Relaxed crystal structures

In2WO4 (Cm), no spin, relaxed in r2SCAN:
{"group": "Cm", "cell": {"a": 12.449, "b": 6.062, "c": 7.713, "beta": 96.31}, "sites": [["In", "2a", 0, 0, 0], ["In", "2a", 0.0807, 0, 0.4501], ["In", "2a", 0.3613, 0, 0.3428], ["In", "2a", 0.5836, 0, 0.7389], ["W", "2a", 0.3325, 0, 0.8369], ["W", "2a", 0.7123, 0, 0.2133], ["O", "2a", 0.2125, 0, 0.689], ["O", "2a", 0.2989, 0, 0.054], ["O", "2a", 0.6003, 0, 0.0492], ["O", "2a", 0.832, 0, 0.1117], ["O", "4b", 0.211, 0.2546, 0.3446], ["O", "4b", 0.4175, 0.2306, 0.8023]]}

InWO4 (C2/c), no spin, relaxed in r2SCAN:
{"group": "C2/c", "cell": {"a": 10.911, "b": 10.148, "c": 7.377, "beta": 131.06}, "sites": [["In", "4e", 0, 0.7245, 0.25], ["In", "4e", 0, 0.2777, 0.25], ["W", "8f", 0.1997, 0.0002, 0.7241], ["O", "8f", 0.3625, 0.8996, 0.8019], ["O", "8f", 0.0132, 0.8864, 0.4576], ["O", "8f", 0.2989, 0.1504, 0.8872], ["O", "8f", 0.1878, 0.9283, 0.9397]]}

In3TaO6 (P312), relaxed in r2SCAN:
{"group": "P312", "cell": {"a": 5.396, "c": 6.847}, "sites": [["In", "1c", "1/3", "2/3", 0], ["Ta", "1e", "2/3", "1/3", 0], ["In", "2g", 0, 0, 0.3004], ["O", "6l", 0.3618, 0.0236, 0.1617]]}

InWO4 (Pnma), relaxed in r2SCAN:
{"group": "Pnma", "cell": {"a": 15.587, "b": 6.028, "c": 8.44}, "sites": [["In", "4c", 0.0679, 0.25, 0.7663], ["In", "4c", 0.2301, 0.75, 0.5076], ["W", "4c", 0.1241, 0.75, 0.9779], ["W", "4c", 0.9218, 0.75, 0.6585], ["O", "4c", 0.9872, 0.25, 0.9753], ["O", "4c", 0.1242, 0.25, 0.5365], ["O", "4c", 0.1851, 0.75, 0.1476], ["O", "4c", 0.8382, 0.75, 0.7974], ["O", "8d", 0.1508, 0.4981, 0.8693], ["O", "8d", 0.9861, 0.5097, 0.6844]]}

InWO4 (Pnma), no spin, relaxed in r2SCAN:
{"group": "Pnma", "cell": {"a": 15.041, "b": 5.927, "c": 8.999}, "sites": [["In", "4c", 0.1127, 0.25, 0.1958], ["In", "4c", 0.375, 0.25, 0.1011], ["W", "4c", 0.9616, 0.75, 0.209], ["W", "4c", 0.2238, 0.75, 1.0072], ["O", "4c", 0.1733, 0.25, 0.4074], ["O", "4c", 0.0473, 0.25, 0.987], ["O", "4c", 0.8567, 0.75, 0.2927], ["O", "4c", 0.1425, 0.75, 0.8681], ["O", "8d", 0.2049, 0.4971, 0.1124], ["O", "8d", 0.02, 0.5028, 0.2707]]}

InWO4 (Pnma), relaxed in r2SCAN:
{"group": "Pnma", "cell": {"a": 15.046, "b": 5.926, "c": 9.003}, "sites": [["In", "4c", 0.1129, 0.25, 0.1955], ["In", "4c", 0.375, 0.25, 0.1012], ["W", "4c", 0.9617, 0.75, 0.209], ["W", "4c", 0.2238, 0.75, 0.0069], ["O", "4c", 0.1734, 0.25, 0.407], ["O", "4c", 0.0476, 0.25, 0.9868], ["O", "4c", 0.857, 0.75, 0.293], ["O", "4c", 0.1424, 0.75, 0.8681], ["O", "8d", 0.2051, 0.497, 0.1122], ["O", "8d", 0.0202, 0.5028, 0.2704]]}

InWO4 (Pmn21), no spin, relaxed in r2SCAN:
{"group": "Pmn2_1", "cell": {"a": 5.924, "b": 7.647, "c": 9.173}, "sites": [["In", "2a", 0, 0.2386, 0], ["In", "2a", 0, 0.7293, 0.9267], ["W", "2a", 0, 0.0679, 0.6041], ["W", "2a", 0, 0.5457, 0.3203], ["O", "2a", 0, 0.3531, 0.2109], ["O", "2a", 0, 0.1196, 0.7927], ["O", "2a", 0, 0.2626, 0.503], ["O", "2a", 0, 0.716, 0.1933], ["O", "4b", 0.2451, 0.4291, 0.9257], ["O", "4b", 0.2542, 0.0549, 0.0587]]}

InWO4 (Pmn21), relaxed in r2SCAN:
{"group": "Pmn2_1", "cell": {"a": 5.926, "b": 22.736, "c": 9.123}, "sites": [["In", "2a", 0, 0.0888, 0.1955], ["In", "2a", 0, 0.7569, 0.3146], ["In", "2a", 0, 0.4203, 0.3171], ["In", "2a", 0, 0.9169, 0.111], ["In", "2a", 0, 0.2508, 0.4001], ["In", "2a", 0, 0.5902, 0.3912], ["W", "2a", 0, 0.9835, 0.5098], ["W", "2a", 0, 0.8102, 0.7135], ["W", "2a", 0, 0.3168, 1], ["W", "2a", 0, 0.1423, 0.7971], ["W", "2a", 0, 0.6521, 0.9959], ["W", "2a", 0, 0.476, 0.7153], ["O", "2a", 0, 0.0501, 0.4065], ["O", "2a", 0, 0.1315, 0.989], ["O", "2a", 0, 0.9279, 0.377], ["O", "2a", 0, 0.7433, 0.8086], ["O", "2a", 0, 0.7173, 0.1048], ["O", "2a", 0, 0.7985, 0.5217], ["O", "2a", 0, 0.2611, 0.1322], ["O", "2a", 0, 0.0749, 0.7042], ["O", "2a", 0, 0.3831, 0.1044], ["O", "2a", 0, 0.4608, 0.5248], ["O", "2a", 0, 0.5952, 0.1251], ["O", "2a", 0, 0.4094, 0.8124], ["O", "4b", 0.2463, 0.0269, 0.1148], ["O", "4b", 0.2537, 0.1496, 0.2671], ["O", "4b", 0.2537, 0.3058, 0.8945], ["O", "4b", 0.2469, 0.1823, 0.7424], ["O", "4b", 0.2447, 0.3568, 0.3914], ["O", "4b", 0.2538, 0.4832, 0.2626]]}
